Relaxed structures from a DFT study of these cases:
- a Si dangling bond (backed by one Ge, one O and one Si) with B in place of the Si near the interface of HfO2/SiO2 on Si0.75Ge0.25(001) strained to Si
- a Si dangling bond (backed by one Ge, one O and one Si) near the interface of HfO2/SiO2 on Si0.75Ge0.25(001) strained to Si

They can include metastable forms and reference structures, such as a clean host or a free molecule. Learned potentials proposed many of the starting structures, and made any amorphous part.

A periodic cell (BGe22H3Hf33O130Si99, charge +1, net moment 1 μB), relaxed in r2SCAN:
288
Lattice="10.8885 0 0 0 10.8885 0 1.0626 -0.3853 38.1647" pbc="T T T"
O 2.835 2.775 0.104
Si 4.044 3.868 0.238
O 8.303 8.147 0.154
Si 9.474 9.276 0.218
Si 1.584 1.76 0.34
Si 1.993 7.066 0.304
Si 4.06 9.404 0.313
Si 7.2 6.988 0.418
Si 7.497 1.813 0.5
Si 9.134 3.586 0.511
Si 0.237 8.142 1.528
Ge 2.813 0.07 1.575
Si 5.67 2.779 1.633
Si 8.507 0.061 1.656
Si 3.062 5.515 1.658
Ge 5.581 8.188 1.657
Ge 0.059 2.765 1.789
Ge 8.293 5.401 1.767
Si 4.283 1.387 2.973
Ge 1.547 4.224 3.027
Si 9.799 6.799 3.001
Si 1.507 9.532 3.004
Ge 7.011 9.626 2.998
Si 4.323 6.817 3.137
Si 9.754 1.306 3.201
Si 6.903 4.1 3.166
Si 5.603 0.053 4.414
Ge 2.92 2.75 4.397
Si 2.902 8.211 4.407
Ge 8.39 8.174 4.388
Si 0.242 -0.033 4.505
Si 8.335 2.724 4.465
Si 0.194 5.517 4.483
Si 5.636 5.485 4.548
Si 1.571 1.381 5.844
Si 6.966 1.379 5.8
Si 4.245 4.121 5.826
Si 9.72 4.102 5.83
Si 1.56 6.871 5.807
Si 9.727 9.534 5.817
Si 4.274 9.559 5.814
Si 7.025 6.843 5.865
Ge 8.343 0.012 7.192
Si 2.948 0.056 7.212
Ge 5.603 2.739 7.192
Si 11.08 2.733 7.22
Ge 2.899 5.494 7.219
Si 8.396 5.491 7.22
Si 5.642 8.205 7.222
Ge 11.057 8.171 7.225
Si 4.276 1.391 8.624
Si 9.719 1.365 8.603
Si 1.517 4.126 8.6
Ge 6.985 4.142 8.598
Si 4.307 6.833 8.617
Si 7 9.542 8.623
Ge 1.549 9.598 8.61
Si 9.712 6.818 8.652
Si 2.924 2.812 9.945
Si 5.672 0.048 9.973
Si 11.014 0.006 10.028
Ge 8.346 2.723 10.01
Si 5.635 5.491 10.034
Si 11.071 5.466 10.018
Ge 2.922 8.182 10.017
Si 8.359 8.192 10.02
Si 1.531 1.445 11.212
Si 4.353 9.571 11.311
Si 6.983 1.36 11.438
Si 4.27 4.13 11.406
Si 9.695 4.12 11.364
Si 1.533 6.809 11.416
Si 7.022 6.833 11.395
Si 9.69 9.496 11.491
Ge 2.927 0.107 12.536
Ge 11.098 2.767 12.689
Si 5.614 2.744 12.787
Si 2.931 5.53 12.789
Ge 8.364 5.457 12.846
Ge 5.671 8.223 12.778
Si 8.334 0.02 12.851
Si 11.079 8.101 12.884
Si 1.621 9.625 13.938
Si 4.208 1.379 14.081
Si 9.766 1.373 14.12
Ge 1.432 4.281 14.125
Si 6.885 4.117 14.217
Si 4.211 6.958 14.195
Si 9.753 6.716 14.405
Ge 6.969 9.609 14.357
Si 2.562 2.571 15.272
Si 0.521 0.206 15.365
Si 8.563 2.932 15.356
Si 3.266 8.811 15.374
Si 5.006 10.502 15.443
Si 5.758 5.806 15.498
Si 8.136 7.904 15.628
O 1.523 1.422 15.811
O 9.546 4.168 15.986
O 6.98 6.8 15.966
B 9.931 5.436 16.084
O 3.153 3.233 16.631
O 8.085 2.087 16.676
O 11.195 10.241 16.762
H 5.268 0.027 16.852
O 5.005 5.461 16.906
O 2.514 8.654 16.855
O 8.833 8.145 17.124
O 10.088 5.812 17.6
Si 1.3 9.336 17.693
O 6.416 3.575 17.945
Si 7.751 2.687 18.142
Si 2.611 3.304 18.146
O 1.047 3.875 18.168
Si 9.795 7.485 18.225
Si 5.254 4.658 18.277
O 11.257 8.125 18.276
O 9.149 3.455 18.591
Si 10.476 4.391 18.666
O 2.684 1.835 18.775
O 3.79 4.194 18.843
O 1.93 10.19 18.905
O 7.303 1.553 19.163
O 5.943 5.547 19.437
Si 2.054 0.7 19.726
O 9.098 7.492 19.69
O 0.557 1.245 20.051
O 6.619 10.062 20.111
O 10.591 4.939 20.152
Si 7.479 0.535 20.399
O 9.089 0.281 20.47
Si 6.383 5.177 20.954
O 2.911 0.523 21.07
Si 10.326 1.028 21.173
O 7.84 4.547 21.218
Si 9.259 7.934 21.282
Hf 5.99 8.796 21.473
O 10.435 8.921 21.548
O 5.298 4.131 21.584
O 6.368 6.653 21.64
O 7.09 1.164 21.82
O 3.267 5.736 21.794
Hf 9.752 4.489 21.9
O 10.016 2.454 21.955
O 4.13 8.224 21.974
O 7.911 8.536 22.07
O 9.382 6.577 22.211
O 2.873 3.119 22.317
Si 3.903 4.349 22.342
O 1.544 7.657 22.282
O 10.878 0.246 22.482
Si 3.018 7.168 22.493
O 5.379 10.27 22.734
Hf 3.159 1.015 22.974
O 11.31 4.79 23.221
Hf 0.669 9.208 23.213
Hf 7.6 6.625 23.433
O 2.543 9.929 23.43
Hf 6.577 0.834 23.712
O 4.917 1.962 23.746
O 1.553 1.787 23.824
O 3.845 4.6 23.991
O 8.877 4.844 24.022
O 6.485 5.018 23.952
Hf 10.413 1.519 24.112
O 8.403 1.974 24.132
O 5.894 7.627 24.129
O 3.359 7.208 24.167
Hf 1.844 3.807 24.296
Hf 4.425 9.182 24.272
Hf 10.428 6.018 24.841
O 11.448 7.822 24.763
O 8.721 7.436 24.898
O 10.639 10.592 24.881
Hf 7.51 3.604 25.139
Hf 5.049 5.931 25.115
O 6.202 10.138 25.055
O 3.701 0.331 25.172
O 11.003 3.073 25.385
O 1.383 5.475 25.558
O 6.594 1.668 25.7
Hf 4.554 2.2 25.881
O 2.714 2.987 26.013
O 5.593 4.013 26.049
Hf 2.145 7.306 26.135
O 3.711 8.759 26.165
O 6.692 6.275 26.454
O 3.753 6.018 26.63
O 9.797 5.99 26.717
O 8.597 9.758 26.655
Hf 6.809 -0.261 26.923
Hf 8.301 7.577 26.91
Hf 10.515 10.408 26.934
O 1.454 0.765 26.989
O 8.001 3.755 27.03
O 1.276 9.106 26.997
Hf 3.012 10.46 27.042
O 9.922 1.447 27.164
Hf 0.937 2.704 27.294
O 4.693 0.859 27.481
O 6.501 8.796 27.708
Hf 6.511 4.906 28.022
O 9.976 7.936 28.144
O 1.927 6.881 28.191
O 7.268 1.125 28.34
O 10.392 3.91 28.331
O 2.252 3.77 28.445
Hf 8.877 2.49 28.519
O 4.914 3.637 28.56
Hf 3.371 5.461 28.622
O 8.03 6.166 28.667
Hf 9.962 5.852 28.882
O 5.222 6.368 28.979
O 2.769 9.707 28.998
O 10.619 10.323 29.015
Hf 0.833 8.504 29.118
Hf 5.601 1.87 29.357
O 0.922 1.862 29.485
O 7.302 3.471 29.54
Hf 5.765 8.309 29.539
O 5.406 10.47 29.796
O 3.729 1.498 30.034
Hf 2.354 2.962 30.343
O 11.063 6.936 30.25
O 9.278 1.875 30.409
O 2.899 5.104 30.509
O 7.378 8.187 30.522
Hf 10.899 0.484 30.729
Hf 3.601 10.349 30.659
O 9.542 4.661 30.876
O 4.398 8.46 31.031
O 0.926 9.357 31.026
O 5.852 2.505 31.383
Hf 7.932 3.245 31.539
O 1.946 0.857 31.744
O 1.057 3.686 31.795
Si 10.578 4.502 32.098
Si 7.711 8.4 32.09
O 3.507 3.383 32.207
O 7.076 4.925 32.228
Hf 11.165 7.871 32.295
O 9.882 0.089 32.42
O 2.395 7.211 32.407
O 9.174 7.842 32.351
O 7.464 9.95 32.456
Hf 2.517 5.183 32.604
Si 4.834 2.602 32.663
O 7.811 1.705 32.769
O 11.237 5.814 32.76
O 3.212 9.838 32.84
O 6.501 7.588 32.91
O 4.26 1.12 33.031
Si 8.409 0.244 33.068
Si 2.748 0.477 33.135
O 4.723 5.942 33.085
Hf 4.053 7.95 33.114
O 9.758 3.589 33.202
Si 6.373 5.934 33.243
O 5.433 3.32 34.002
O 11.191 8.714 34.091
O 1.926 0.782 34.456
O 2.437 5.189 34.567
O 8.262 0.065 34.693
O 7.177 5.835 34.661
Si 9.976 3.434 34.866
O 3.413 7.6 34.968
O 11.502 2.883 35.212
O 8.785 2.504 35.405
O 9.633 4.911 35.413
O 9.252 7.465 35.405
O 3.483 2.538 35.487
Si 5.11 2.794 35.531
Si 10.752 8.129 35.525
Si 1.95 1.959 35.584
Si 8.482 6.054 35.619
Si 2.436 6.437 35.595
Si 7.804 1.238 35.707
O 6.191 1.563 35.659
O 11.817 6.965 35.878
O 5.44 3.778 36.795
O 10.813 9.196 36.785
O 1.851 1.273 37.052
O 2.845 5.87 37.07
O 7.874 5.975 37.126
O 8.123 0.78 37.217
H 5.779 9.6 37.277
H 10.695 3.644 37.359
O 4.009 7.923 37.997

A periodic cell (BGe22H3Hf33O130Si99, charge +2), relaxed in r2SCAN:
288
Lattice="10.8885 0 0 0 10.8885 0 1.0626 -0.3853 38.1647" pbc="T T T"
O 2.832 2.765 0.133
Si 4.04 3.86 0.208
O 8.305 8.134 0.18
Si 9.471 9.267 0.182
Si 1.578 1.749 0.311
Si 1.991 7.045 0.265
Si 4.066 9.391 0.266
Si 7.201 6.971 0.384
Si 7.495 1.796 0.459
Si 9.139 3.569 0.467
Si 0.241 8.131 1.5
Ge 2.816 0.051 1.552
Si 8.503 0.05 1.636
Si 5.673 2.769 1.609
Si 3.054 5.501 1.644
Ge 5.58 8.177 1.637
Ge 8.297 5.374 1.743
Ge 10.936 2.751 1.778
Si 4.284 1.372 2.927
Si 9.801 6.782 2.947
Ge 1.542 4.207 2.99
Si 1.505 9.516 2.969
Ge 7.009 9.611 2.96
Si 6.901 4.083 3.136
Si 4.318 6.803 3.106
Si 9.746 1.289 3.178
Si 5.596 0.035 4.39
Ge 2.918 2.727 4.376
Si 8.326 2.707 4.443
Ge 8.39 8.149 4.362
Si 2.894 8.195 4.381
Si 0.175 5.494 4.457
Si 5.631 5.466 4.519
Si 0.241 10.836 4.477
Si 1.566 1.359 5.809
Si 6.958 1.359 5.761
Si 4.243 4.1 5.789
Si 9.707 4.082 5.796
Si 1.549 6.846 5.759
Si 7.021 6.82 5.826
Si 4.264 9.541 5.775
Si 9.727 9.51 5.777
Si 2.942 0.033 7.186
Ge 8.335 -0.014 7.16
Ge 5.592 2.71 7.172
Si 11.075 2.717 7.182
Ge 2.882 5.467 7.186
Si 8.378 5.461 7.196
Ge 11.05 8.142 7.199
Si 5.637 8.184 7.181
Si 9.713 1.349 8.542
Si 4.266 1.362 8.598
Si 1.513 4.093 8.564
Ge 6.967 4.113 8.569
Si 4.296 6.809 8.555
Si 9.7 6.785 8.61
Si 6.984 9.52 8.575
Ge 1.548 9.564 8.566
Si 2.917 2.783 9.924
Si 5.662 0.014 9.952
Si 11.005 -0.012 9.968
Ge 8.333 2.678 9.984
Si 11.068 5.435 9.978
Si 5.589 5.455 9.998
Ge 2.936 8.158 9.989
Si 8.338 8.166 9.963
Si 1.53 1.395 11.163
Si 9.677 4.093 11.305
Si 6.961 6.823 11.307
Si 4.352 9.543 11.301
Si 6.967 1.322 11.414
Si 4.239 4.104 11.402
Si 1.533 6.791 11.354
Si 9.671 9.497 11.392
Ge 2.92 0.081 12.545
Ge 11.06 2.677 12.623
Ge 8.303 5.453 12.738
Si 11.06 8.119 12.749
Si 8.304 -0.058 12.812
Si 5.608 2.712 12.772
Si 2.897 5.515 12.782
Ge 5.665 8.182 12.789
Si 1.611 9.568 13.902
Si 4.229 1.333 14.09
Si 9.747 1.277 14.056
Ge 1.427 4.177 14.067
Si 6.912 4.084 14.164
Si 9.782 6.724 14.176
Si 4.202 6.91 14.203
Ge 7.027 9.498 14.381
B 10.562 4.963 14.892
Si 0.517 0.159 15.344
Si 2.58 2.523 15.281
Si 8.637 2.911 15.287
Si 3.236 8.768 15.39
Si 5.037 10.43 15.431
Si 5.8 5.752 15.487
O 9.768 4.113 15.571
Si 8.264 7.778 15.674
O 1.521 1.377 15.757
O 7.049 6.72 15.891
O 3.119 3.259 16.607
O 8.201 2.183 16.661
O 11.176 10.225 16.733
H 5.285 -0.027 16.834
O 2.457 8.636 16.842
O 5.069 5.429 16.893
O 8.899 8.06 17.146
Si 1.274 9.361 17.726
O 6.505 3.587 17.965
O 10.13 5.909 18.056
Si 7.876 2.742 18.163
Si 2.626 3.363 18.157
O 1.108 3.974 18.199
Si 5.331 4.656 18.293
Si 9.81 7.468 18.377
O 11.22 8.256 18.414
O 9.26 3.5 18.575
O 2.707 1.886 18.765
O 3.857 4.202 18.817
Si 10.547 4.503 18.78
O 1.986 10.269 18.842
O 7.444 1.552 19.134
O 5.985 5.572 19.445
Si 2.084 0.75 19.719
O 9.015 7.662 19.79
O 0.58 1.271 20.05
O 6.67 10.09 20.123
O 10.733 4.757 20.346
Si 7.534 0.563 20.411
O 9.133 0.275 20.556
Si 6.414 5.19 20.971
O 2.945 0.549 21.054
Si 10.389 1.034 21.209
O 7.859 4.527 21.21
Si 9.219 7.979 21.382
Hf 6.016 8.814 21.47
O 5.308 4.156 21.584
O 6.41 6.665 21.661
O 10.4 8.945 21.686
O 7.089 1.216 21.806
O 3.274 5.749 21.808
O 10.041 2.425 22.04
Hf 9.741 4.468 21.983
O 4.168 8.224 22.018
O 9.346 6.58 22.248
O 7.883 8.578 22.195
O 2.878 3.13 22.316
Si 3.91 4.358 22.345
O 1.57 7.69 22.287
O 11.019 0.269 22.491
Si 3.034 7.178 22.512
O 5.404 10.28 22.732
Hf 3.168 1.028 22.97
O 11.313 4.812 23.287
Hf 0.705 9.221 23.261
O 2.59 9.943 23.442
Hf 7.596 6.64 23.493
Hf 6.593 0.848 23.701
O 4.923 1.962 23.748
O 1.593 1.809 23.875
O 3.854 4.597 24
O 6.486 5.01 23.968
Hf 10.441 1.531 24.116
O 8.876 4.854 24.091
O 8.418 1.978 24.156
O 3.362 7.203 24.189
O 5.894 7.617 24.188
Hf 1.86 3.824 24.322
Hf 4.448 9.187 24.279
O 11.474 7.819 24.796
Hf 10.441 6.024 24.883
O 8.745 7.448 24.942
O 10.647 10.594 24.885
O 6.224 10.144 25.048
Hf 5.051 5.921 25.133
O 3.719 0.339 25.199
Hf 7.516 3.603 25.163
O 11.008 3.074 25.405
O 1.392 5.474 25.613
O 6.596 1.666 25.707
Hf 4.557 2.2 25.884
O 2.726 3.003 26.046
O 5.6 4.01 26.077
Hf 2.163 7.311 26.154
O 3.723 8.768 26.176
O 6.709 6.264 26.472
O 3.768 6.02 26.656
O 8.61 9.758 26.674
O 9.8 5.983 26.758
Hf 6.826 -0.259 26.914
Hf 8.305 7.578 26.937
Hf 10.527 10.413 26.935
O 1.46 0.77 27.001
O 1.284 9.11 27.014
Hf 3.024 10.468 27.048
O 8.004 3.747 27.058
O 9.928 1.447 27.176
Hf 0.941 2.708 27.299
O 4.696 0.875 27.504
O 6.505 8.799 27.711
Hf 6.513 4.904 28.038
O 1.941 6.888 28.216
O 9.979 7.93 28.173
O 7.271 1.116 28.348
O 10.394 3.9 28.357
Hf 8.88 2.482 28.524
O 2.246 3.775 28.468
O 4.908 3.645 28.591
Hf 3.378 5.46 28.633
O 8.029 6.156 28.698
Hf 9.96 5.843 28.894
O 5.224 6.37 28.998
O 2.773 9.703 29.008
O 10.623 10.322 29.023
Hf 0.838 8.501 29.12
Hf 5.599 1.864 29.348
O 0.923 1.854 29.504
Hf 5.769 8.309 29.535
O 7.297 3.453 29.553
O 5.405 10.459 29.806
O 3.732 1.49 30.055
Hf 2.358 2.953 30.345
O 11.067 6.929 30.272
O 9.273 1.865 30.428
O 2.904 5.103 30.528
O 7.383 8.186 30.521
Hf 10.898 0.477 30.729
Hf 3.602 10.342 30.66
O 9.533 4.648 30.894
O 4.402 8.449 31.044
O 0.931 9.35 31.034
O 5.855 2.482 31.393
Hf 7.927 3.225 31.534
O 1.948 0.845 31.758
O 1.057 3.678 31.804
Si 10.577 4.49 32.105
Si 7.707 8.395 32.087
O 3.503 3.37 32.22
O 7.074 4.909 32.23
Hf 11.158 7.854 32.27
O 9.882 0.074 32.43
O 2.387 7.202 32.416
O 9.167 7.838 32.372
O 7.453 9.943 32.46
Hf 2.51 5.173 32.589
Si 4.831 2.588 32.658
O 7.812 1.701 32.802
O 11.229 5.801 32.776
O 6.497 7.578 32.908
O 3.22 9.827 32.859
Si 8.408 0.232 33.062
Si 2.751 0.463 33.139
O 4.259 1.117 33.069
O 4.719 5.929 33.09
Hf 4.054 7.94 33.094
O 9.764 3.571 33.215
Si 6.367 5.925 33.228
O 5.433 3.313 34
O 11.206 8.696 34.086
O 1.924 0.767 34.464
O 2.425 5.165 34.569
O 8.262 0.042 34.695
O 7.175 5.824 34.655
Si 9.974 3.418 34.861
O 3.418 7.586 34.977
O 11.498 2.874 35.232
O 8.794 2.489 35.437
O 9.631 4.891 35.43
O 9.258 7.45 35.419
O 3.482 2.527 35.516
Si 5.107 2.782 35.51
Si 10.762 8.111 35.502
Si 1.947 1.952 35.568
Si 8.483 6.039 35.591
Si 2.437 6.423 35.57
Si 7.801 1.222 35.685
O 6.189 1.557 35.674
O 11.826 6.962 35.911
O 5.434 3.771 36.786
O 10.802 9.191 36.769
O 1.84 1.264 37.048
O 2.849 5.838 37.055
O 7.867 5.964 37.11
O 8.106 0.745 37.206
H 5.781 9.583 37.23
H 10.735 3.651 37.341
O 4.015 7.903 37.991

A periodic cell (BGe22H3Hf33O130Si99, charge +2), relaxed in r2SCAN:
288
Lattice="10.8885 0 0 0 10.8885 0 1.0626 -0.3853 38.1647" pbc="T T T"
O 2.834 2.78 0.127
Si 4.045 3.872 0.224
O 8.306 8.149 0.177
Si 9.476 9.279 0.201
Si 1.581 1.765 0.327
Si 1.995 7.064 0.285
Si 4.065 9.408 0.299
Si 7.203 6.986 0.404
Si 7.498 1.813 0.481
Si 9.139 3.589 0.495
Si 0.242 8.145 1.523
Ge 2.815 0.071 1.574
Si 5.674 2.783 1.628
Si 8.508 0.066 1.652
Si 3.061 5.517 1.656
Ge 5.583 8.192 1.657
Ge 0.056 2.769 1.792
Ge 8.297 5.397 1.767
Si 4.285 1.391 2.96
Ge 1.547 4.229 3.016
Si 9.802 6.801 2.985
Si 1.506 9.535 2.997
Ge 7.013 9.63 2.987
Si 4.321 6.821 3.13
Si 9.75 1.31 3.199
Si 6.902 4.102 3.162
Si 5.602 0.056 4.417
Ge 2.921 2.751 4.401
Si 2.9 8.215 4.408
Ge 8.391 8.175 4.392
Si 0.242 -0.03 4.504
Si 8.332 2.728 4.47
Si 0.188 5.517 4.487
Si 5.635 5.489 4.546
Si 1.568 1.383 5.841
Si 6.965 1.38 5.798
Si 4.246 4.126 5.822
Si 9.716 4.104 5.831
Si 1.558 6.873 5.801
Si 9.728 9.536 5.813
Si 4.272 9.561 5.81
Si 7.023 6.845 5.861
Ge 8.339 0.012 7.2
Si 2.945 0.058 7.216
Ge 5.601 2.743 7.202
Si 11.079 2.736 7.225
Ge 2.895 5.495 7.225
Si 8.392 5.493 7.227
Si 5.641 8.208 7.226
Ge 11.055 8.175 7.234
Si 4.273 1.39 8.624
Si 9.718 1.365 8.601
Si 1.515 4.126 8.601
Ge 6.984 4.143 8.602
Si 4.307 6.834 8.614
Si 6.998 9.539 8.626
Ge 1.55 9.6 8.612
Si 9.708 6.819 8.654
Si 5.669 0.049 9.981
Si 11.011 0.011 10.04
Ge 8.344 2.721 10.023
Si 2.921 2.813 9.953
Si 5.628 5.492 10.047
Si 11.07 5.466 10.025
Ge 2.918 8.181 10.028
Si 8.357 8.191 10.029
Si 1.527 1.45 11.216
Si 4.35 9.571 11.313
Si 6.98 1.359 11.444
Si 4.264 4.128 11.413
Si 9.696 4.119 11.368
Si 1.532 6.806 11.422
Si 7.019 6.832 11.4
Si 9.689 9.496 11.496
Ge 2.918 0.109 12.551
Ge 11.107 2.782 12.722
Si 5.611 2.747 12.795
Si 2.919 5.521 12.806
Ge 5.668 8.225 12.792
Si 8.333 0.02 12.858
Ge 8.358 5.451 12.859
Si 11.077 8.098 12.892
Si 1.62 9.616 13.944
Si 4.206 1.379 14.082
Si 9.767 1.369 14.126
Si 6.885 4.108 14.226
Ge 1.413 4.307 14.164
Si 4.207 6.953 14.199
Si 9.764 6.699 14.407
Ge 6.97 9.61 14.361
Si 2.553 2.575 15.282
Si 0.52 0.197 15.375
Si 8.562 2.921 15.372
Si 3.266 8.805 15.383
Si 5.754 5.799 15.507
Si 5.007 10.505 15.452
Si 8.141 7.895 15.634
O 1.521 1.417 15.802
O 9.539 4.163 15.976
O 6.979 6.797 15.951
B 9.937 5.427 16.101
O 3.159 3.225 16.634
O 8.085 2.071 16.683
O 11.199 10.23 16.764
H 5.274 0.034 16.857
O 5.001 5.462 16.909
O 2.516 8.648 16.856
O 8.842 8.133 17.118
O 10.094 5.8 17.591
Si 1.302 9.326 17.705
O 6.434 3.59 17.923
Si 7.753 2.684 18.151
Si 2.62 3.293 18.155
O 1.057 3.865 18.166
Si 9.798 7.475 18.232
Si 5.263 4.656 18.283
O 11.261 8.111 18.27
O 9.162 3.441 18.582
Si 10.487 4.375 18.677
O 2.691 1.819 18.767
O 3.801 4.181 18.844
O 1.933 10.183 18.908
O 7.283 1.563 19.173
O 5.949 5.548 19.434
Si 2.06 0.693 19.733
O 9.094 7.485 19.686
O 0.565 1.244 20.048
O 6.621 10.059 20.104
O 10.596 4.941 20.151
O 9.093 0.288 20.442
Si 7.481 0.531 20.399
Si 6.389 5.178 20.956
O 2.921 0.516 21.069
Si 10.326 1.027 21.165
O 7.846 4.542 21.203
Si 9.261 7.934 21.282
Hf 5.991 8.798 21.476
O 10.443 8.918 21.529
O 5.303 4.131 21.579
O 6.377 6.655 21.636
O 7.104 1.151 21.825
O 3.27 5.733 21.787
O 10.018 2.454 21.944
Hf 9.752 4.487 21.907
O 4.131 8.22 21.961
O 7.917 8.541 22.068
O 9.383 6.577 22.206
O 2.88 3.114 22.311
Si 3.908 4.347 22.338
O 1.546 7.655 22.273
O 10.868 0.241 22.475
Si 3.02 7.166 22.485
O 5.374 10.274 22.732
Hf 3.166 1.013 22.977
O 11.315 4.79 23.215
Hf 0.671 9.204 23.205
Hf 7.603 6.63 23.434
O 2.542 9.926 23.426
Hf 6.58 0.83 23.715
O 4.923 1.962 23.746
O 1.553 1.784 23.815
O 6.489 5.02 23.947
O 3.848 4.598 23.986
O 8.881 4.842 24.012
Hf 10.415 1.515 24.107
O 8.405 1.975 24.129
O 5.895 7.63 24.121
O 3.361 7.206 24.16
Hf 1.847 3.805 24.29
Hf 4.424 9.182 24.271
Hf 10.431 6.015 24.839
O 11.451 7.819 24.756
O 8.727 7.435 24.896
O 10.642 10.59 24.876
Hf 7.513 3.603 25.134
Hf 5.051 5.931 25.109
O 6.203 10.135 25.054
O 3.702 0.329 25.166
O 11.005 3.072 25.378
O 1.386 5.472 25.555
O 6.598 1.666 25.701
Hf 4.557 2.202 25.88
O 2.716 2.985 26.008
O 5.596 4.013 26.044
Hf 2.146 7.304 26.129
O 3.712 8.757 26.161
O 6.694 6.274 26.448
O 3.755 6.017 26.625
O 9.799 5.986 26.713
O 8.598 9.756 26.651
Hf 6.811 -0.266 26.921
Hf 8.302 7.575 26.906
Hf 10.516 10.407 26.926
O 1.455 0.765 26.986
O 8.002 3.752 27.026
O 1.276 9.104 26.991
Hf 3.012 10.459 27.035
O 9.923 1.446 27.158
Hf 0.937 2.703 27.285
O 4.693 0.857 27.479
O 6.506 8.79 27.705
Hf 6.511 4.904 28.015
O 9.977 7.931 28.141
O 1.924 6.876 28.186
O 7.269 1.12 28.339
O 10.393 3.906 28.329
O 2.252 3.766 28.442
Hf 8.876 2.487 28.511
O 4.913 3.63 28.552
Hf 3.37 5.459 28.614
O 8.031 6.161 28.663
Hf 9.963 5.848 28.874
O 5.221 6.363 28.975
O 2.768 9.701 28.991
O 10.619 10.32 29.01
Hf 0.834 8.502 29.109
Hf 5.6 1.866 29.347
O 0.922 1.858 29.485
O 7.3 3.466 29.535
Hf 5.768 8.303 29.533
O 5.403 10.459 29.788
O 3.731 1.492 30.036
Hf 2.356 2.957 30.336
O 11.061 6.936 30.25
O 9.275 1.871 30.407
O 2.9 5.103 30.505
O 7.38 8.183 30.519
Hf 3.599 10.342 30.65
Hf 10.898 0.481 30.721
O 9.54 4.655 30.876
O 4.399 8.453 31.03
O 0.932 9.355 31.021
O 5.854 2.497 31.38
Hf 7.931 3.239 31.528
O 1.947 0.854 31.745
O 1.059 3.684 31.792
Si 10.58 4.499 32.093
Si 7.711 8.399 32.086
O 3.508 3.381 32.205
O 7.079 4.919 32.229
Hf 11.163 7.866 32.278
O 9.884 0.084 32.417
O 2.394 7.209 32.404
O 9.173 7.843 32.358
O 7.461 9.949 32.454
Hf 2.517 5.181 32.59
Si 4.834 2.599 32.655
O 7.815 1.707 32.776
O 11.236 5.812 32.758
O 3.218 9.836 32.84
O 6.501 7.586 32.908
O 4.261 1.123 33.045
Si 8.41 0.242 33.06
Si 2.751 0.474 33.13
O 4.723 5.938 33.084
Hf 4.056 7.948 33.1
O 9.765 3.586 33.204
Si 6.373 5.932 33.235
O 5.434 3.32 33.998
O 11.2 8.705 34.085
O 1.93 0.778 34.457
O 2.432 5.183 34.562
O 8.265 0.061 34.69
O 7.177 5.833 34.66
Si 9.979 3.432 34.859
O 3.417 7.598 34.968
O 11.503 2.883 35.221
O 8.793 2.503 35.417
O 9.635 4.906 35.419
O 9.256 7.463 35.414
O 3.486 2.537 35.502
Si 5.112 2.792 35.519
Si 10.76 8.124 35.512
Si 1.952 1.959 35.574
Si 8.485 6.051 35.605
Si 2.439 6.435 35.579
Si 7.807 1.236 35.694
O 6.195 1.566 35.665
O 11.824 6.968 35.895
O 5.439 3.778 36.792
O 10.81 9.196 36.778
O 1.849 1.276 37.051
O 2.853 5.865 37.061
O 7.878 5.975 37.122
O 8.12 0.774 37.212
H 5.784 9.604 37.265
H 10.716 3.664 37.357
O 4.015 7.923 38.002
